Relaxed structures: PtSSe on ZrSe2

In the stack, the two sheets are strained by up to about 3% to share a cell.

The stack (Pt13S13Se37Zr12), relaxed in r2SCAN+rVV10:
75
Lattice="13.0772 0 0 -6.5386 11.3252 0 0 0 23.137" pbc="T T F"
Se 2.18 0.001 6.99
Se 8.717 0 6.991
Se -1.091 1.888 6.991
Se 5.449 1.888 6.991
Se 2.18 3.776 6.991
Se 8.718 3.775 6.991
Se -1.09 5.662 6.991
Se 5.449 5.662 6.991
Se -4.358 7.549 6.991
Se 2.179 7.55 6.991
Se -1.09 9.438 6.991
Se 5.448 9.437 6.99
Zr 0 0 8.568
Zr 6.539 0 8.567
Zr 3.269 1.887 8.566
Zr 9.808 1.887 8.566
Zr -0.001 3.775 8.565
Zr 6.539 3.775 8.566
Zr -3.27 5.663 8.567
Zr 3.269 5.662 8.566
Zr 0 7.55 8.564
Zr 6.539 7.55 8.566
Zr -3.269 9.438 8.566
Zr 3.27 9.437 8.565
Se 4.359 0.005 10.139
Se 1.086 1.889 10.136
Se 7.627 1.888 10.148
Se 4.359 3.777 10.146
Se 10.896 3.774 10.146
Se 1.088 5.663 10.147
Se 7.632 5.661 10.144
Se 4.361 7.546 10.142
Se -2.176 7.552 10.143
Se -5.447 9.437 10.13
Se 1.09 9.437 10.146
Se 4.356 11.322 10.138
Se 11.377 0.756 13.576
Se 1.825 1.62 13.577
Se 5.342 2.491 13.568
Se 8.86 3.366 13.567
Se -0.695 4.236 13.569
Se 2.827 5.106 13.568
Se 6.342 5.977 13.571
Se -3.215 6.846 13.571
Se 0.309 7.72 13.567
Se 3.829 8.595 13.573
Se 7.349 9.462 13.583
Se -2.205 10.33 13.574
Se 1.317 11.207 13.567
Pt 0.311 0.171 14.915
Pt 3.832 1.041 14.912
Pt 7.352 1.913 14.911
Pt 10.873 2.785 14.912
Pt 1.316 3.656 14.911
Pt 4.836 4.525 14.911
Pt 8.357 5.396 14.912
Pt -1.199 6.269 14.911
Pt 2.321 7.139 14.91
Pt 5.841 8.009 14.913
Pt -3.713 8.881 14.914
Pt -0.192 9.752 14.911
Pt 3.328 10.625 14.912
S 5.844 0.46 16.126
S 9.364 1.333 16.127
S -0.193 2.203 16.125
S 3.329 3.073 16.126
S 6.847 3.944 16.127
S -2.709 4.817 16.126
S 0.812 5.688 16.126
S 4.333 6.557 16.126
S 7.853 7.429 16.127
S -1.702 8.301 16.125
S 1.82 9.172 16.125
S 5.34 10.044 16.126
S -4.216 10.914 16.126
